Relaxed surfaces of CsTe4Rh28 (P4/mmm)

Miller indices refer to the conventional cell with roughly a = 5.4 Å, c = 19.9 Å. A slab's termination, or an adsorbate's site, needn't be the most stable one. Unless it was free, the lattice is the bulk crystal's, which may come from another functional.

A (203) slab (5 Cs, 140 Rh and 20 Te atoms), relaxed in r2SCAN+rVV10 with the first 83 atoms held:
165
Lattice="5.4076 0 0 0 43.4516 0 0 0 31.1747" pbc="T T F"
Rh 1.352 6.087 12.652
Rh 4.055 6.087 12.652
Rh 1.352 27.813 12.652
Rh 4.055 27.813 12.652
Rh 1.351 14.072 12.95
Rh 4.056 14.072 12.95
Rh 1.351 35.797 12.952
Rh 4.056 35.797 12.952
Rh 2.704 3.844 13.207
Rh 0 3.862 13.214
Rh 0 25.57 13.207
Rh 2.704 25.586 13.213
Cs 0 18.697 13.355
Rh 0 11.825 13.504
Rh 2.704 11.809 13.498
Rh 0 33.533 13.497
Rh 2.704 33.551 13.504
Rh 1.351 1.597 13.759
Rh 4.056 1.597 13.759
Rh 1.351 23.323 13.76
Rh 4.056 23.323 13.76
Rh 1.352 9.582 14.058
Rh 4.055 9.582 14.058
Rh 1.352 31.308 14.059
Rh 4.055 31.308 14.059
Te 2.704 21.195 14.361
Te 0 42.921 14.361
Rh 0 7.33 14.609
Rh 2.704 7.33 14.609
Rh 0 29.056 14.609
Rh 2.704 29.056 14.609
Te 0 15.19 14.858
Te 2.704 36.916 14.858
Rh 1.352 5.077 15.16
Rh 4.055 5.077 15.16
Rh 1.352 26.803 15.16
Rh 4.055 26.803 15.16
Rh 1.351 13.062 15.46
Rh 4.056 13.062 15.46
Rh 1.351 34.788 15.459
Rh 4.056 34.788 15.459
Rh 0 2.834 15.715
Rh 2.704 2.85 15.721
Rh 0 24.578 15.722
Rh 2.704 24.56 15.715
Cs 0 39.414 15.864
Rh 0 10.797 16.005
Rh 2.704 10.816 16.012
Rh 0 32.542 16.012
Rh 2.704 32.526 16.006
Rh 1.351 0.588 16.269
Rh 4.056 0.588 16.269
Rh 1.351 22.314 16.267
Rh 4.056 22.314 16.267
Rh 1.352 8.573 16.567
Rh 4.055 8.573 16.567
Rh 1.352 30.299 16.567
Rh 4.055 30.299 16.567
Te 0 20.186 16.869
Te 2.704 41.912 16.869
Rh 0 6.32 17.118
Rh 2.704 6.32 17.118
Rh 0 28.046 17.118
Rh 2.704 28.046 17.118
Te 2.704 14.18 17.367
Te 0 35.906 17.367
Rh 1.352 4.068 17.668
Rh 4.055 4.068 17.668
Rh 1.352 25.794 17.669
Rh 4.055 25.794 17.669
Rh 1.351 12.053 17.967
Rh 4.056 12.053 17.967
Rh 1.351 33.778 17.968
Rh 4.056 33.778 17.968
Rh 0 1.843 18.23
Rh 2.704 1.825 18.223
Rh 0 23.551 18.223
Rh 2.704 23.567 18.23
Cs 0 16.678 18.372
Rh 0 9.806 18.521
Rh 2.704 9.79 18.514
Rh 0 31.514 18.513
Rh 2.704 31.532 18.521
Rh 2.704 5.953 8.328
Rh 0 5.898 8.352
Te 2.704 38.065 8.748
Rh 1.387 3.776 8.751
Rh 4.021 3.776 8.751
Te 0 1.615 9.154
Cs 0 40.774 9.625
Rh 0 9.315 9.722
Rh 2.704 9.319 9.753
Rh 1.354 7.15 10.185
Rh 4.054 7.15 10.185
Rh 1.374 36.556 10.316
Rh 4.034 36.556 10.316
Rh 0 4.873 10.743
Rh 2.704 4.898 10.717
Rh 0 26.577 10.82
Rh 2.704 26.635 10.802
Rh 2.704 12.75 11.035
Rh 0 12.731 11.109
Te 2.704 15.323 11.147
Rh 0 34.485 11.057
Rh 2.704 34.461 11.08
Rh 1.346 2.598 11.222
Rh 4.062 2.598 11.222
Rh 1.398 24.459 11.241
Rh 4.009 24.459 11.241
Rh 1.349 10.595 11.554
Rh 4.059 10.595 11.554
Rh 1.351 32.262 11.61
Rh 4.057 32.262 11.61
Te 0 22.327 11.678
Te 2.704 0.491 11.824
Te 0 37.81 12.041
Rh 0 8.332 12.138
Rh 2.704 8.342 12.141
Rh 0 30.027 12.164
Rh 2.704 30.042 12.169
Rh 1.35 21.359 18.744
Rh 4.057 21.359 18.744
Rh 1.353 43.006 18.81
Rh 4.055 43.006 18.81
Rh 1.357 7.56 19.033
Rh 4.05 7.56 19.033
Rh 1.345 29.264 19.035
Rh 4.062 29.264 19.035
Rh 0 5.338 19.563
Rh 2.704 5.328 19.574
Rh 0 27.021 19.618
Rh 2.704 27.022 19.622
Te 2.704 19.439 19.741
Te 0 40.978 19.688
Te 2.704 34.861 19.93
Te 0 13.042 20.043
Rh 1.353 3.08 20.132
Rh 4.054 3.08 20.132
Rh 1.354 24.821 20.05
Rh 4.054 24.821 20.05
Rh 1.371 10.893 20.471
Rh 4.036 10.893 20.471
Rh 1.35 32.729 20.54
Rh 4.057 32.729 20.54
Rh 0 0.822 20.717
Rh 2.704 0.834 20.712
Rh 2.704 30.472 20.934
Rh 0 8.743 20.977
Rh 2.704 8.721 20.984
Rh 0 30.469 20.961
Rh 1.373 42.198 21.44
Rh 4.035 42.198 21.44
Rh 1.346 6.523 21.503
Rh 4.061 6.523 21.503
Rh 1.36 28.31 21.452
Rh 4.047 28.31 21.452
Cs 0 37.726 21.734
Rh 0 4.334 22.018
Rh 2.704 4.327 22.037
Rh 1.359 2.135 22.522
Rh 4.049 2.135 22.522
Te 0 33.509 22.681
Te 2.704 40.502 22.812
Rh 1.398 31.398 22.908
Rh 4.009 31.398 22.908

A (210) slab (5 Cs, 140 Rh and 20 Te atoms), relaxed in r2SCAN+rVV10 with the first 66 atoms held:
165
Lattice="12.0917 0 0 0 20.1548 0 0 0 27.8674" pbc="T T F"
Te 0 2.693 11.817
Rh 0 6.32 11.817
Rh 6.046 6.337 11.817
Rh 0 10.077 11.817
Rh 6.046 10.077 11.817
Rh 0 13.835 11.817
Rh 6.046 13.818 11.817
Te 0 17.462 11.817
Rh 1.814 4.442 12.421
Rh 7.86 4.442 12.422
Rh 1.814 8.193 12.422
Rh 7.859 8.193 12.422
Rh 1.814 11.961 12.422
Rh 7.859 11.961 12.422
Rh 1.814 15.713 12.421
Rh 7.86 15.713 12.422
Cs 9.673 0 13.027
Te 3.627 2.693 13.027
Rh 3.627 6.32 13.027
Rh 9.673 6.339 13.027
Rh 3.627 10.077 13.027
Rh 9.673 10.077 13.027
Rh 3.627 13.835 13.027
Rh 9.673 13.815 13.027
Te 3.627 17.462 13.027
Rh 5.441 4.442 13.632
Rh 11.486 4.442 13.631
Rh 5.441 8.193 13.631
Rh 11.487 8.193 13.631
Rh 5.441 11.961 13.631
Rh 11.487 11.961 13.631
Rh 5.441 15.713 13.632
Rh 11.486 15.713 13.631
Te 7.255 2.693 14.236
Rh 1.209 6.337 14.236
Rh 7.255 6.32 14.236
Rh 1.209 10.077 14.236
Rh 7.255 10.077 14.236
Rh 1.209 13.818 14.236
Rh 7.255 13.835 14.236
Te 7.255 17.462 14.236
Rh 3.024 4.442 14.841
Rh 9.069 4.442 14.84
Rh 3.023 8.193 14.84
Rh 9.069 8.193 14.841
Rh 3.023 11.961 14.84
Rh 9.069 11.961 14.841
Rh 3.024 15.713 14.841
Rh 9.069 15.713 14.84
Cs 4.837 0 15.445
Te 10.882 2.693 15.445
Rh 4.837 6.339 15.445
Rh 10.882 6.32 15.445
Rh 4.837 10.077 15.445
Rh 10.882 10.077 15.445
Rh 4.837 13.815 15.445
Rh 10.882 13.835 15.445
Te 10.882 17.462 15.445
Rh 6.65 4.442 16.049
Rh 0.605 8.193 16.049
Rh 6.651 8.193 16.05
Rh 0.605 11.961 16.049
Rh 6.651 11.961 16.05
Rh 6.65 15.713 16.049
Rh 0.604 4.442 16.05
Rh 0.604 15.713 16.05
Te 0.769 4.096 7.433
Te 0.769 16.059 7.433
Cs 7.19 0 8.01
Rh 1.149 6.481 8.301
Rh 1.149 13.674 8.301
Rh 7.259 6.467 8.354
Rh 1.199 10.077 8.394
Rh 7.255 10.077 8.372
Rh 7.259 13.688 8.354
Rh 9.099 4.734 8.746
Rh 9.099 15.421 8.746
Rh 2.954 4.615 8.753
Rh 2.954 15.54 8.753
Rh 2.978 8.23 8.927
Rh 9.047 8.241 8.927
Rh 2.978 11.925 8.927
Rh 9.047 11.913 8.927
Te 4.811 2.937 9.038
Te 4.811 17.218 9.038
Rh 4.812 6.399 9.426
Rh 10.848 10.077 9.447
Rh 4.812 13.756 9.426
Rh 10.852 6.425 9.451
Rh 4.813 10.077 9.465
Rh 10.852 13.73 9.451
Rh 6.646 4.51 9.9
Rh 6.646 15.645 9.9
Cs 2.306 0 10.013
Rh 0.604 4.469 9.976
Rh 0.565 8.22 10.043
Rh 6.615 8.232 10.033
Rh 0.565 11.935 10.043
Rh 6.615 11.923 10.033
Rh 0.604 15.686 9.976
Te 8.496 2.796 10.378
Te 8.496 17.359 10.378
Rh 2.418 6.331 10.622
Rh 2.418 13.824 10.622
Rh 8.468 6.337 10.655
Rh 2.438 10.077 10.667
Rh 8.478 10.077 10.671
Rh 8.468 13.818 10.655
Rh 4.233 4.425 11.138
Rh 4.233 15.729 11.138
Rh 10.292 4.444 11.205
Rh 4.25 8.192 11.248
Rh 4.25 11.963 11.248
Rh 10.292 15.71 11.205
Rh 10.31 8.223 11.268
Rh 10.31 11.932 11.268
Rh 2.417 6.341 16.604
Rh 8.461 6.328 16.647
Rh 2.378 10.077 16.611
Rh 8.434 10.077 16.607
Rh 2.417 13.814 16.604
Rh 8.461 13.827 16.647
Te 2.363 2.786 16.909
Te 2.363 17.369 16.909
Rh 4.235 8.233 17.194
Rh 10.259 8.215 17.189
Rh 4.235 11.921 17.194
Rh 10.259 11.94 17.189
Rh 10.249 4.449 17.278
Rh 10.249 15.705 17.278
Rh 4.223 4.478 17.358
Rh 4.223 15.677 17.358
Rh 6.077 6.36 17.828
Rh 12.081 6.367 17.752
Rh 6.077 13.795 17.828
Rh 12.081 13.788 17.752
Rh 0.042 10.077 17.877
Rh 6.093 10.077 17.865
Te 6.113 2.842 18.139
Te 6.113 17.313 18.139
Cs 11.519 0 18.353
Rh 1.868 8.233 18.436
Rh 7.886 8.22 18.416
Rh 1.868 11.922 18.436
Rh 7.886 11.935 18.416
Rh 7.907 4.616 18.527
Rh 7.907 15.538 18.527
Rh 1.791 4.72 18.587
Rh 1.791 15.435 18.587
Rh 3.674 10.077 18.943
Rh 9.733 10.077 18.918
Rh 3.645 6.446 18.972
Rh 9.751 6.468 19.045
Rh 3.645 13.709 18.972
Rh 9.751 13.687 19.045
Rh 5.438 8.209 19.499
Rh 11.558 8.217 19.493
Rh 5.438 11.946 19.499
Rh 11.558 11.938 19.493
Rh 5.447 4.783 19.687
Rh 5.447 15.372 19.687
Te 10.215 4.025 19.837
Te 10.215 16.13 19.837
Rh 0.065 5.745 20.153
Rh 0.065 14.41 20.153
